Relaxed structures from a DFT study of B in place of Al at the 180° domain wall on (21-30) in wurtzite AlN

They can include metastable forms and reference structures, such as a clean host or a free molecule. Learned potentials proposed many of the starting structures, and made any amorphous part.

The defect with the wall at one place (Al161BN162), relaxed in r2SCAN+rVV10:
324
Lattice="14.9181 0 0 0 8.2116 0 -0.0002 2.931 27.5021" pbc="T T T"
N 2.639 0.24 0.375
N 7.613 0.24 0.376
N 12.586 0.24 0.375
Al 4.555 0.253 0.381
Al 9.529 0.253 0.381
Al 14.501 0.253 0.38
N 0.152 1.986 0.716
Al 2.068 1.972 0.718
N 5.126 1.986 0.716
Al 7.042 1.972 0.719
N 10.099 1.986 0.716
Al 12.015 1.972 0.718
N 2.635 5.526 1.398
Al 4.556 5.53 1.407
N 7.609 5.526 1.399
Al 9.53 5.529 1.408
N 12.582 5.526 1.399
Al 14.502 5.529 1.408
N 0.166 7.281 1.715
Al 2.053 7.274 1.705
N 5.139 7.28 1.714
Al 7.027 7.273 1.706
N 10.112 7.28 1.715
Al 12 7.273 1.706
N 2.649 2.59 2.392
Al 4.541 2.589 2.388
N 7.623 2.59 2.392
Al 9.515 2.588 2.388
N 12.596 2.589 2.393
Al 14.487 2.589 2.389
N 0.163 4.343 2.738
Al 2.056 4.348 2.727
N 5.137 4.343 2.734
Al 7.03 4.347 2.727
N 10.11 4.343 2.735
Al 12.003 4.347 2.729
N 2.645 7.867 3.406
Al 4.543 7.869 3.411
N 7.618 7.866 3.406
Al 9.516 7.868 3.412
N 12.591 7.865 3.407
Al 14.488 7.869 3.413
Al 2.058 1.414 3.748
N 5.132 1.416 3.747
Al 7.031 1.413 3.748
N 10.105 1.416 3.748
Al 12.004 1.413 3.749
N 0.159 1.417 3.751
N 2.645 4.931 4.426
Al 4.543 4.931 4.43
N 7.619 4.93 4.427
Al 9.517 4.93 4.431
N 12.592 4.929 4.43
Al 14.489 4.931 4.436
N 0.159 6.693 4.767
Al 2.059 6.693 4.762
N 5.133 6.692 4.763
Al 7.033 6.692 4.763
N 10.105 6.692 4.765
Al 12.005 6.691 4.764
N 2.646 2.001 5.442
Al 4.545 2 5.442
N 7.619 1.999 5.442
Al 9.518 1.999 5.444
N 12.592 1.999 5.443
Al 14.49 2.001 5.447
N 0.159 3.761 5.796
Al 2.057 3.761 5.783
N 5.133 3.759 5.784
Al 7.032 3.759 5.783
N 10.107 3.758 5.786
Al 12.006 3.758 5.789
N 2.647 7.28 6.458
Al 4.547 7.278 6.46
N 7.619 7.277 6.461
Al 9.519 7.276 6.464
N 12.591 7.276 6.462
Al 14.49 7.279 6.465
N 0.159 0.829 6.804
Al 2.056 0.828 6.795
N 5.132 0.828 6.798
Al 7.031 0.827 6.797
N 10.105 0.827 6.8
Al 12.002 0.826 6.795
N 2.644 4.346 7.478
Al 4.543 4.345 7.478
N 7.62 4.34 7.479
Al 9.521 4.342 7.481
N 12.594 4.339 7.487
Al 14.491 4.347 7.497
N 0.159 6.112 7.824
Al 2.054 6.106 7.81
N 5.132 6.104 7.817
Al 7.031 6.101 7.814
N 10.106 6.103 7.819
Al 12.003 6.099 7.815
N 2.644 1.416 8.491
Al 4.536 1.409 8.495
N 7.626 1.415 8.493
Al 9.522 1.409 8.502
N 12.598 1.412 8.487
Al 14.487 1.416 8.503
Al 2.05 3.17 8.832
N 5.128 3.166 8.836
Al 7.022 3.168 8.837
N 10.121 3.167 8.837
N 0.163 3.166 8.861
Al 12.016 3.163 8.852
N 2.645 6.703 9.504
Al 4.532 6.698 9.513
N 7.628 6.69 9.513
Al 9.52 6.694 9.523
N 12.603 6.683 9.512
Al 14.487 6.707 9.527
Al 2.054 8.45 9.822
N 5.116 8.443 9.82
Al 7.035 8.44 9.817
N 10.11 8.44 9.826
Al 12.031 8.437 9.817
N 0.131 8.468 9.855
N 12.631 3.745 10.529
N 2.616 3.778 10.503
Al 4.527 3.778 10.508
N 7.609 3.776 10.504
Al 9.525 3.784 10.503
Al 14.546 3.78 10.566
N 0.159 5.523 10.839
Al 2.068 5.517 10.831
N 5.11 5.51 10.838
Al 7.026 5.504 10.837
N 10.122 5.507 10.842
Al 12.04 5.484 10.841
N 2.159 9.039 11.6
N 7.12 9.043 11.595
N 12.148 9.045 11.597
Al 5.2 9.054 11.6
Al 10.22 9.054 11.6
Al 0.255 9.07 11.653
Al 2.663 2.574 11.949
N 4.597 2.569 11.949
Al 7.71 2.554 11.931
N 9.619 2.562 11.928
Al 12.729 2.56 11.984
N 14.672 2.636 12.129
Al 0.258 6.054 12.627
N 2.171 6.108 12.61
Al 5.198 6.106 12.621
N 7.124 6.113 12.613
Al 10.217 6.108 12.622
N 12.145 6.092 12.621
Al 12.715 7.843 12.917
N 14.595 7.82 12.93
Al 2.747 7.853 12.917
N 4.628 7.858 12.923
Al 7.722 7.857 12.913
N 9.621 7.86 12.92
B 0.301 3.163 13.595
N 1.948 3.176 13.602
Al 5.231 3.171 13.596
N 7.119 3.176 13.599
Al 10.198 3.172 13.595
N 12.069 3.172 13.602
N 14.657 4.723 13.899
Al 2.692 4.907 13.932
N 4.599 4.907 13.938
Al 7.718 4.934 13.931
N 9.608 4.927 13.936
Al 12.74 4.881 13.924
Al 0.272 8.488 14.583
N 2.158 8.453 14.608
Al 5.219 8.459 14.613
N 7.122 8.454 14.61
Al 10.223 8.459 14.614
N 12.128 8.468 14.607
N 14.662 2.123 14.796
Al 2.692 2.011 14.935
N 4.606 2.009 14.94
N 9.611 1.996 14.95
Al 12.735 2.024 14.917
Al 7.716 1.996 14.952
Al 0.268 5.478 15.597
N 2.155 5.515 15.63
Al 5.22 5.512 15.625
N 7.121 5.516 15.624
Al 10.223 5.514 15.62
N 12.129 5.511 15.608
Al 12.703 7.276 15.948
N 14.601 7.274 15.92
Al 2.741 7.276 15.958
N 4.64 7.275 15.961
Al 7.719 7.275 15.957
N 9.625 7.273 15.956
Al 0.268 2.612 16.582
N 2.158 2.592 16.639
Al 5.219 2.586 16.635
N 7.121 2.585 16.639
Al 10.22 2.583 16.631
N 12.126 2.584 16.62
Al 2.747 4.347 16.983
N 4.642 4.345 16.984
Al 7.72 4.343 16.975
N 9.625 4.342 16.973
Al 12.7 4.346 16.975
N 14.593 4.352 16.976
Al 0.265 7.857 17.63
N 12.111 7.86 17.645
N 2.16 7.862 17.652
Al 5.234 7.862 17.653
N 7.135 7.863 17.653
Al 10.211 7.862 17.651
N 14.599 9.628 17.942
Al 2.745 9.623 17.987
N 4.643 9.622 17.992
Al 7.722 9.624 17.99
N 9.624 9.624 17.988
Al 12.7 9.622 17.977
Al 0.265 4.933 18.666
N 2.161 4.933 18.674
Al 5.237 4.931 18.673
N 7.136 4.93 18.671
Al 10.209 4.93 18.669
N 12.106 4.93 18.666
Al 2.75 6.692 19.009
N 4.649 6.691 19.011
Al 7.723 6.691 19.009
N 9.622 6.691 19.008
Al 12.696 6.691 19.004
N 14.594 6.695 18.998
Al 0.262 10.21 19.66
N 2.159 10.209 19.682
Al 5.235 10.208 19.686
N 7.135 10.208 19.686
Al 10.211 10.208 19.683
N 12.112 10.207 19.675
Al 2.749 3.757 20.025
N 4.648 3.757 20.027
Al 7.724 3.756 20.025
N 9.622 3.756 20.024
Al 12.696 3.757 20.02
N 14.593 3.757 20.017
Al 0.264 7.278 20.695
N 2.162 7.277 20.702
Al 5.237 7.277 20.704
N 7.136 7.277 20.704
Al 10.21 7.276 20.702
N 12.108 7.276 20.699
Al 2.748 9.038 21.04
N 4.648 9.037 21.044
Al 7.724 9.037 21.042
N 9.623 9.037 21.041
Al 12.697 9.037 21.036
N 14.595 9.04 21.027
Al 0.263 4.342 21.714
N 2.161 4.343 21.718
Al 5.237 4.343 21.721
N 7.135 4.343 21.72
Al 10.21 4.343 21.719
N 12.108 4.342 21.715
Al 2.75 6.103 22.058
N 4.649 6.103 22.059
Al 7.723 6.103 22.059
N 9.622 6.103 22.058
Al 12.696 6.103 22.055
N 14.594 6.104 22.052
Al 0.262 9.623 22.73
N 2.162 9.623 22.736
Al 5.235 9.622 22.74
N 7.136 9.622 22.739
Al 10.209 9.622 22.738
N 12.109 9.622 22.733
Al 2.751 3.172 23.072
N 4.648 3.172 23.077
Al 7.725 3.171 23.073
N 9.622 3.172 23.076
Al 12.697 3.171 23.07
N 14.594 3.173 23.072
Al 0.264 6.69 23.748
N 2.162 6.687 23.753
Al 5.237 6.69 23.753
N 7.136 6.687 23.754
Al 10.21 6.689 23.752
N 12.109 6.686 23.751
Al 2.751 8.446 24.089
N 4.649 8.448 24.096
Al 7.725 8.446 24.091
N 9.623 8.448 24.095
Al 12.698 8.446 24.087
N 14.595 8.449 24.09
Al 0.266 3.756 24.772
N 2.158 3.76 24.768
Al 5.239 3.756 24.775
N 7.131 3.76 24.769
Al 10.212 3.756 24.775
N 12.104 3.76 24.766
Al 2.753 5.514 25.113
N 4.645 5.513 25.11
Al 7.727 5.514 25.114
N 9.619 5.513 25.109
Al 12.7 5.514 25.112
N 14.591 5.514 25.107
Al 0.268 9.041 25.793
N 2.156 9.034 25.786
Al 5.241 9.041 25.796
N 7.129 9.034 25.788
Al 10.215 9.041 25.796
N 12.102 9.034 25.785
Al 2.738 10.785 26.094
N 4.659 10.788 26.104
Al 7.712 10.785 26.095
N 9.632 10.788 26.103
Al 12.684 10.785 26.094
N 14.605 10.788 26.102
Al 0.253 6.131 26.782
N 2.169 6.117 26.785
Al 5.226 6.131 26.783
N 7.142 6.117 26.786
Al 10.2 6.131 26.783
N 12.116 6.117 26.785
Al 2.739 7.85 27.12
N 4.654 7.863 27.127
Al 7.713 7.85 27.121
N 9.629 7.863 27.127
Al 12.686 7.85 27.12
N 14.601 7.863 27.126

The defect with the wall at one place (Al161BN162), relaxed in r2SCAN+rVV10:
324
Lattice="14.9181 0 0 0 8.2116 0 -0.0002 2.931 27.5021" pbc="T T T"
N 2.638 0.24 0.376
N 7.612 0.24 0.374
N 12.585 0.24 0.374
Al 4.554 0.253 0.381
Al 9.528 0.253 0.379
Al 14.5 0.253 0.381
N 0.151 1.987 0.719
Al 2.067 1.972 0.72
N 5.124 1.986 0.717
Al 7.04 1.972 0.718
N 10.098 1.986 0.715
Al 12.014 1.972 0.718
N 2.633 5.526 1.401
Al 4.554 5.53 1.408
N 7.608 5.526 1.398
Al 9.529 5.529 1.406
N 12.581 5.526 1.399
Al 14.501 5.529 1.41
N 0.164 7.281 1.718
Al 2.052 7.274 1.707
N 5.137 7.281 1.715
Al 7.025 7.273 1.704
N 10.111 7.28 1.713
Al 11.999 7.273 1.705
N 2.647 2.59 2.396
Al 4.538 2.589 2.389
N 7.621 2.59 2.392
Al 9.513 2.588 2.387
N 12.594 2.589 2.393
Al 14.485 2.589 2.392
N 0.161 4.343 2.742
Al 2.053 4.347 2.732
N 5.133 4.343 2.735
Al 7.026 4.347 2.726
N 10.108 4.343 2.733
Al 12.001 4.347 2.728
N 2.642 7.867 3.409
Al 4.539 7.869 3.411
N 7.615 7.866 3.404
Al 9.513 7.869 3.409
N 12.589 7.866 3.406
Al 14.486 7.869 3.415
N 5.128 1.417 3.749
Al 7.028 1.413 3.747
N 10.103 1.416 3.747
N 0.156 1.418 3.756
Al 2.054 1.414 3.753
Al 12.001 1.413 3.75
N 2.64 4.93 4.433
Al 4.538 4.931 4.431
N 7.615 4.93 4.425
Al 9.513 4.93 4.428
N 12.59 4.929 4.429
Al 14.487 4.93 4.441
N 0.156 6.694 4.77
Al 2.055 6.693 4.765
N 5.128 6.692 4.762
Al 7.028 6.692 4.759
N 10.102 6.691 4.761
Al 12.002 6.692 4.762
N 2.64 2.001 5.449
Al 4.539 2 5.444
N 7.615 2 5.441
Al 9.514 2 5.441
N 12.588 1.999 5.445
Al 14.486 2.001 5.454
N 0.154 3.761 5.806
Al 2.053 3.76 5.794
N 5.126 3.76 5.787
Al 7.025 3.759 5.781
N 10.103 3.759 5.782
Al 12.003 3.76 5.787
N 2.641 7.279 6.461
Al 4.539 7.278 6.458
N 7.614 7.277 6.455
Al 9.514 7.276 6.457
N 12.588 7.277 6.458
Al 14.485 7.279 6.467
N 0.154 0.829 6.814
Al 2.052 0.828 6.805
N 5.127 0.826 6.798
Al 7.026 0.825 6.796
N 10.1 0.825 6.795
Al 11.999 0.825 6.8
N 2.635 4.346 7.495
Al 4.536 4.345 7.483
N 7.612 4.344 7.476
Al 9.513 4.343 7.477
N 12.59 4.344 7.484
Al 14.489 4.346 7.512
N 0.154 6.116 7.83
Al 2.05 6.112 7.819
N 5.125 6.107 7.814
Al 7.023 6.105 7.808
N 10.102 6.104 7.811
Al 12 6.106 7.813
N 2.638 1.411 8.499
Al 4.536 1.412 8.491
N 7.612 1.408 8.491
Al 9.512 1.41 8.489
N 12.586 1.407 8.494
Al 14.482 1.416 8.512
N 5.121 3.17 8.836
Al 7.02 3.167 8.826
N 10.101 3.169 8.829
Al 11.999 3.165 8.832
N 0.15 3.167 8.887
Al 2.047 3.167 8.851
N 2.64 6.704 9.514
Al 4.533 6.692 9.511
N 7.617 6.692 9.503
Al 9.511 6.687 9.51
N 12.595 6.694 9.507
Al 14.486 6.704 9.533
N 5.125 8.448 9.848
Al 7.017 8.445 9.848
N 10.108 8.442 9.84
Al 12 8.446 9.855
N 0.155 8.474 9.886
Al 2.045 8.461 9.867
N 12.593 3.746 10.529
Al 4.523 3.757 10.538
N 7.619 3.757 10.518
Al 9.506 3.762 10.526
N 2.632 3.748 10.555
Al 14.476 3.76 10.607
N 0.147 5.507 10.838
Al 2.065 5.508 10.831
N 5.108 5.505 10.831
Al 7.029 5.504 10.825
N 10.098 5.507 10.834
Al 12.018 5.498 10.824
N 7.607 9.044 11.516
N 12.586 9.045 11.528
N 2.616 9.077 11.54
Al 4.537 9.072 11.518
Al 9.521 9.056 11.509
Al 14.501 9.089 11.58
Al 7.042 2.567 11.847
N 10.081 2.575 11.845
Al 2.007 2.589 11.907
N 5.125 2.582 11.859
Al 11.999 2.562 11.853
N 0.109 2.638 12.06
Al 0.258 6.053 12.622
N 2.167 6.102 12.608
Al 5.203 6.11 12.609
N 7.121 6.102 12.606
Al 10.213 6.106 12.614
N 12.136 6.078 12.609
Al 2.729 7.834 12.949
N 4.641 7.845 12.939
Al 7.71 7.828 12.947
N 9.633 7.839 12.941
Al 12.691 7.813 12.945
N 14.602 7.798 12.949
B 0.337 3.181 13.639
Al 5.238 3.183 13.634
N 7.147 3.178 13.624
Al 10.178 3.178 13.626
N 12.07 3.173 13.612
N 1.985 3.201 13.681
N 14.668 4.714 13.893
Al 2.712 4.917 13.939
N 4.608 4.912 13.934
Al 7.725 4.927 13.928
N 9.606 4.93 13.934
Al 12.751 4.859 13.905
Al 0.279 8.493 14.569
N 2.159 8.46 14.615
Al 5.226 8.457 14.605
N 7.12 8.454 14.613
Al 10.23 8.457 14.605
N 12.129 8.47 14.607
N 14.673 2.13 14.78
Al 2.711 2.011 14.948
N 4.612 2.005 14.939
Al 7.725 1.993 14.948
Al 12.749 2.029 14.888
N 9.609 1.987 14.951
Al 0.274 5.484 15.594
N 2.163 5.526 15.633
Al 5.227 5.519 15.626
N 7.127 5.518 15.622
Al 10.233 5.516 15.615
N 12.14 5.511 15.594
Al 12.711 7.275 15.946
N 14.609 7.281 15.918
Al 2.747 7.281 15.966
N 4.645 7.28 15.962
Al 7.727 7.274 15.961
N 9.632 7.274 15.955
Al 0.275 2.613 16.579
N 2.165 2.591 16.649
Al 5.228 2.586 16.64
N 7.127 2.583 16.639
Al 10.232 2.58 16.628
N 12.137 2.581 16.607
Al 2.751 4.349 16.983
N 4.648 4.346 16.98
Al 7.727 4.342 16.97
N 9.634 4.34 16.966
Al 12.707 4.344 16.964
N 14.601 4.353 16.971
Al 0.27 7.859 17.629
Al 10.219 7.861 17.648
N 12.118 7.859 17.642
N 2.165 7.865 17.657
Al 5.241 7.864 17.654
N 7.141 7.864 17.654
N 14.605 9.63 17.939
Al 2.749 9.625 17.994
N 4.649 9.622 17.994
Al 7.729 9.624 17.99
N 9.632 9.624 17.985
Al 12.707 9.623 17.969
Al 0.27 4.934 18.663
N 2.166 4.934 18.675
Al 5.243 4.931 18.672
N 7.142 4.929 18.668
Al 10.215 4.929 18.664
N 12.113 4.929 18.659
Al 2.755 6.693 19.011
N 4.654 6.691 19.011
Al 7.729 6.69 19.008
N 9.628 6.69 19.005
Al 12.701 6.69 19
N 14.599 6.696 18.996
Al 0.266 10.21 19.659
N 2.163 10.21 19.686
Al 5.241 10.209 19.687
N 7.141 10.208 19.686
Al 10.218 10.208 19.681
N 12.118 10.207 19.67
Al 2.754 3.758 20.026
N 4.653 3.757 20.026
Al 7.729 3.757 20.023
N 9.628 3.756 20.021
Al 12.701 3.757 20.015
N 14.598 3.758 20.015
Al 0.268 7.279 20.694
N 2.166 7.278 20.704
Al 5.241 7.277 20.704
N 7.14 7.276 20.703
Al 10.214 7.276 20.7
N 12.113 7.275 20.696
Al 2.752 9.038 21.042
N 4.652 9.037 21.044
Al 7.728 9.036 21.042
N 9.628 9.037 21.039
Al 12.7 9.037 21.032
N 14.598 9.041 21.026
Al 0.267 4.342 21.713
N 2.165 4.344 21.719
Al 5.24 4.343 21.72
N 7.139 4.343 21.718
Al 10.213 4.343 21.716
N 12.112 4.342 21.712
Al 2.753 6.104 22.059
N 4.652 6.104 22.06
Al 7.727 6.103 22.058
N 9.626 6.103 22.056
Al 12.699 6.103 22.053
N 14.598 6.104 22.052
Al 0.265 9.623 22.73
N 2.164 9.623 22.738
Al 5.238 9.623 22.74
N 7.139 9.622 22.738
Al 10.212 9.622 22.736
N 12.113 9.622 22.731
Al 2.753 3.172 23.073
N 4.651 3.172 23.077
Al 7.727 3.172 23.072
N 9.625 3.172 23.073
Al 12.7 3.171 23.068
N 14.597 3.173 23.071
Al 0.266 6.69 23.748
N 12.111 6.686 23.75
N 2.164 6.687 23.754
Al 5.239 6.69 23.753
N 7.138 6.687 23.753
Al 10.213 6.689 23.751
Al 2.753 8.446 24.09
N 4.651 8.449 24.096
Al 7.727 8.446 24.09
N 9.625 8.448 24.094
Al 12.7 8.446 24.086
N 14.597 8.45 24.09
Al 0.267 3.756 24.772
N 2.159 3.76 24.768
Al 5.24 3.756 24.775
N 7.133 3.76 24.767
Al 10.213 3.756 24.773
N 12.106 3.759 24.765
Al 2.754 5.514 25.114
N 4.646 5.514 25.11
Al 7.728 5.514 25.113
N 9.62 5.513 25.108
Al 12.701 5.514 25.111
N 14.592 5.514 25.107
Al 0.269 9.041 25.794
N 2.156 9.034 25.788
Al 5.241 9.041 25.797
N 7.129 9.034 25.787
Al 10.216 9.041 25.795
N 12.104 9.034 25.784
Al 2.738 10.785 26.095
N 4.659 10.788 26.104
Al 7.712 10.784 26.094
N 9.633 10.788 26.102
Al 12.685 10.785 26.093
N 14.606 10.789 26.102
Al 0.253 6.131 26.783
N 2.169 6.117 26.787
Al 5.226 6.132 26.784
N 7.142 6.117 26.785
Al 10.2 6.131 26.782
N 12.116 6.117 26.784
Al 7.713 7.85 27.12
Al 2.738 7.85 27.122
N 4.654 7.863 27.128
N 9.628 7.863 27.126
Al 12.686 7.85 27.12
N 14.601 7.864 27.128

The defect with the wall at one place (Al161BN162), relaxed in r2SCAN+rVV10:
324
Lattice="14.9181 0 0 0 8.2116 0 -0.0002 2.931 27.5021" pbc="T T T"
N 2.638 0.24 0.376
N 7.612 0.24 0.374
N 12.585 0.24 0.374
Al 4.553 0.253 0.381
Al 9.528 0.253 0.38
Al 14.5 0.253 0.381
N 0.151 1.986 0.719
Al 2.067 1.972 0.72
N 5.124 1.986 0.717
Al 7.04 1.971 0.718
N 10.098 1.986 0.715
Al 12.014 1.972 0.719
N 2.633 5.526 1.401
Al 4.554 5.53 1.407
N 7.608 5.526 1.397
Al 9.529 5.529 1.406
N 12.581 5.525 1.399
Al 14.501 5.529 1.41
N 0.164 7.281 1.717
Al 2.052 7.273 1.707
N 5.137 7.28 1.715
Al 7.025 7.273 1.704
N 10.111 7.28 1.714
Al 11.999 7.273 1.706
N 2.647 2.589 2.395
Al 4.539 2.588 2.389
N 7.621 2.589 2.392
Al 9.513 2.588 2.387
N 12.594 2.589 2.394
Al 14.485 2.588 2.392
N 0.161 4.343 2.741
Al 2.054 4.347 2.731
N 5.134 4.343 2.735
Al 7.027 4.347 2.725
N 10.109 4.343 2.733
Al 12.001 4.347 2.729
N 2.642 7.866 3.408
Al 4.54 7.869 3.411
N 7.616 7.865 3.404
Al 9.514 7.868 3.41
N 12.589 7.865 3.407
Al 14.486 7.869 3.416
N 5.129 1.416 3.749
Al 7.028 1.413 3.748
N 10.103 1.415 3.747
N 0.157 1.417 3.756
Al 2.055 1.414 3.753
Al 12.002 1.413 3.751
N 2.641 4.93 4.432
Al 4.539 4.931 4.43
N 7.616 4.93 4.424
Al 9.514 4.93 4.428
N 12.59 4.929 4.429
Al 14.487 4.93 4.44
N 0.156 6.694 4.771
Al 2.056 6.693 4.766
N 5.129 6.692 4.763
Al 7.029 6.691 4.76
N 10.103 6.691 4.762
Al 12.003 6.691 4.764
N 2.642 2 5.448
Al 4.54 1.999 5.444
N 7.616 1.999 5.442
Al 9.515 1.999 5.442
N 12.589 1.998 5.446
Al 14.487 2.001 5.454
N 0.156 3.761 5.804
Al 2.054 3.76 5.792
N 5.127 3.759 5.785
Al 7.026 3.759 5.78
N 10.104 3.758 5.781
Al 12.004 3.759 5.786
N 2.642 7.279 6.462
Al 4.54 7.278 6.459
N 7.616 7.276 6.457
Al 9.515 7.276 6.458
N 12.588 7.276 6.462
Al 14.486 7.28 6.468
N 0.155 0.829 6.815
Al 2.053 0.827 6.805
N 5.128 0.826 6.8
Al 7.028 0.825 6.797
N 10.101 0.825 6.798
Al 12 0.825 6.801
N 2.637 4.345 7.491
Al 4.537 4.344 7.48
N 7.615 4.343 7.473
Al 9.514 4.343 7.474
N 12.592 4.343 7.483
Al 14.49 4.345 7.508
N 0.155 6.114 7.83
Al 2.052 6.11 7.82
N 5.127 6.104 7.814
Al 7.027 6.103 7.811
N 10.104 6.102 7.813
Al 12.003 6.103 7.82
N 2.641 1.414 8.5
Al 4.54 1.411 8.495
N 7.614 1.411 8.493
Al 9.515 1.41 8.495
N 12.587 1.41 8.497
Al 14.484 1.415 8.515
Al 2.049 3.17 8.849
N 5.123 3.172 8.834
Al 7.022 3.172 8.826
N 10.103 3.172 8.827
Al 12.001 3.171 8.833
N 0.153 3.169 8.883
N 2.64 6.698 9.514
Al 4.538 6.692 9.507
N 7.615 6.685 9.506
Al 9.516 6.686 9.506
N 12.591 6.686 9.517
Al 14.488 6.705 9.527
Al 7.023 8.444 9.843
N 10.103 8.444 9.846
Al 12.001 8.444 9.849
N 5.124 8.45 9.852
N 0.153 8.477 9.89
Al 2.049 8.459 9.858
Al 4.529 3.749 10.534
N 7.618 3.762 10.517
Al 9.511 3.755 10.523
N 12.593 3.752 10.53
N 2.633 3.75 10.552
Al 14.483 3.751 10.6
N 0.17 5.508 10.852
Al 2.051 5.513 10.86
N 5.124 5.508 10.86
Al 7.016 5.513 10.861
N 10.115 5.511 10.862
Al 12.01 5.508 10.878
Al 4.524 9.047 11.548
N 7.622 9.028 11.538
Al 9.512 9.03 11.545
N 12.599 9.029 11.543
N 2.634 9.062 11.555
Al 14.481 9.065 11.611
Al 7.045 2.569 11.839
N 10.078 2.567 11.84
Al 12.002 2.562 11.844
Al 2.006 2.59 11.897
N 5.123 2.573 11.853
N 0.105 2.633 12.053
N 2.623 6.118 12.53
Al 4.534 6.122 12.531
N 7.604 6.119 12.529
Al 9.522 6.129 12.528
Al 14.548 6.068 12.539
N 12.632 6.093 12.552
N 0.157 7.824 12.877
Al 2.068 7.85 12.867
Al 7.023 7.847 12.864
N 10.12 7.85 12.868
Al 12.039 7.827 12.867
N 5.107 7.855 12.868
B 0.337 3.189 13.634
Al 5.236 3.184 13.625
N 7.141 3.173 13.619
Al 10.179 3.18 13.617
N 12.067 3.163 13.607
N 1.98 3.194 13.673
N 14.681 4.698 13.901
Al 12.736 4.833 13.942
Al 2.685 4.899 13.96
N 4.612 4.894 13.956
Al 7.712 4.904 13.96
N 9.616 4.913 13.954
Al 0.259 8.508 14.612
N 2.174 8.468 14.637
Al 5.202 8.467 14.644
N 7.125 8.46 14.638
Al 10.222 8.467 14.642
N 12.15 8.476 14.63
N 14.667 2.132 14.784
Al 2.714 2.009 14.944
N 4.609 2.011 14.938
Al 7.725 1.987 14.944
N 9.606 1.99 14.948
Al 12.751 2.022 14.886
Al 0.272 5.482 15.58
N 2.153 5.529 15.633
Al 5.224 5.518 15.619
N 7.118 5.523 15.624
Al 10.234 5.516 15.607
N 12.134 5.512 15.599
Al 12.713 7.275 15.94
N 14.603 7.273 15.917
Al 2.744 7.283 15.96
N 4.636 7.273 15.966
Al 7.727 7.277 15.954
N 9.627 7.269 15.956
Al 0.274 2.619 16.581
N 2.163 2.596 16.646
Al 5.227 2.592 16.639
N 7.127 2.587 16.636
Al 10.229 2.586 16.628
N 12.135 2.584 16.606
N 4.645 4.349 16.982
Al 7.726 4.344 16.974
N 9.631 4.345 16.968
Al 12.706 4.344 16.97
Al 2.75 4.351 16.984
N 14.598 4.358 16.97
Al 0.269 7.857 17.63
N 12.116 7.857 17.64
N 2.162 7.864 17.656
Al 5.24 7.862 17.657
N 7.139 7.862 17.653
Al 10.218 7.86 17.65
N 14.602 9.63 17.936
Al 2.747 9.625 17.99
N 4.648 9.623 17.99
Al 7.726 9.625 17.986
N 9.63 9.624 17.982
Al 12.703 9.622 17.966
Al 0.268 4.936 18.662
N 2.164 4.936 18.675
Al 5.241 4.932 18.672
N 7.14 4.931 18.669
Al 10.213 4.93 18.664
N 12.111 4.93 18.661
Al 2.753 6.694 19.01
N 4.652 6.692 19.012
Al 7.727 6.692 19.008
N 9.626 6.69 19.006
Al 12.699 6.691 19.001
N 14.596 6.697 18.997
Al 0.264 10.21 19.657
N 2.162 10.21 19.684
Al 5.24 10.209 19.685
N 7.139 10.208 19.684
Al 10.216 10.208 19.679
N 12.116 10.207 19.668
Al 2.752 3.758 20.024
N 4.651 3.757 20.026
Al 7.727 3.757 20.023
N 9.626 3.756 20.021
Al 12.699 3.756 20.016
N 14.597 3.758 20.013
Al 0.266 7.279 20.694
N 2.164 7.278 20.704
Al 5.24 7.278 20.705
N 7.139 7.277 20.703
Al 10.213 7.276 20.701
N 12.111 7.276 20.697
Al 2.751 9.039 21.041
N 4.65 9.038 21.043
Al 7.727 9.037 21.041
N 9.626 9.038 21.038
Al 12.699 9.037 21.032
N 14.597 9.041 21.025
Al 0.265 4.342 21.712
N 2.164 4.344 21.718
Al 5.239 4.343 21.72
N 7.138 4.343 21.717
Al 10.212 4.343 21.716
N 12.111 4.342 21.712
Al 2.752 6.104 22.058
N 4.651 6.104 22.059
Al 7.726 6.103 22.058
N 9.624 6.103 22.056
Al 12.698 6.103 22.053
N 14.596 6.104 22.051
Al 0.264 9.623 22.729
N 2.163 9.623 22.737
Al 5.237 9.623 22.739
N 7.138 9.622 22.737
Al 10.211 9.622 22.736
N 12.111 9.622 22.73
Al 2.752 3.172 23.072
N 4.65 3.173 23.076
Al 7.726 3.172 23.072
N 9.624 3.172 23.073
Al 12.699 3.172 23.068
N 14.596 3.173 23.071
Al 0.265 6.689 23.748
N 12.11 6.686 23.75
N 2.163 6.687 23.753
Al 5.238 6.69 23.753
N 7.137 6.687 23.753
Al 10.212 6.689 23.751
Al 2.752 8.446 24.089
N 4.65 8.449 24.096
Al 7.726 8.446 24.089
N 9.625 8.449 24.093
Al 12.699 8.446 24.085
N 14.596 8.45 24.089
Al 0.266 3.756 24.772
N 2.158 3.76 24.768
Al 5.239 3.756 24.775
N 7.132 3.76 24.767
Al 10.213 3.756 24.773
N 12.105 3.759 24.765
Al 2.754 5.514 25.114
N 4.645 5.513 25.11
Al 7.728 5.514 25.113
N 9.619 5.513 25.108
Al 12.7 5.514 25.111
N 14.591 5.514 25.107
Al 0.268 9.041 25.793
N 2.156 9.034 25.787
Al 5.241 9.041 25.797
N 7.129 9.034 25.786
Al 10.215 9.041 25.794
N 12.103 9.034 25.784
Al 2.737 10.785 26.095
N 4.658 10.789 26.104
Al 7.712 10.784 26.094
N 9.633 10.788 26.102
Al 12.684 10.785 26.093
N 14.605 10.789 26.102
Al 0.253 6.13 26.783
N 2.169 6.116 26.786
Al 5.225 6.131 26.784
N 7.142 6.117 26.785
Al 10.2 6.131 26.782
N 12.116 6.117 26.784
Al 7.713 7.85 27.12
Al 2.738 7.85 27.122
N 4.653 7.863 27.127
N 9.628 7.863 27.125
Al 12.686 7.85 27.12
N 14.601 7.863 27.127
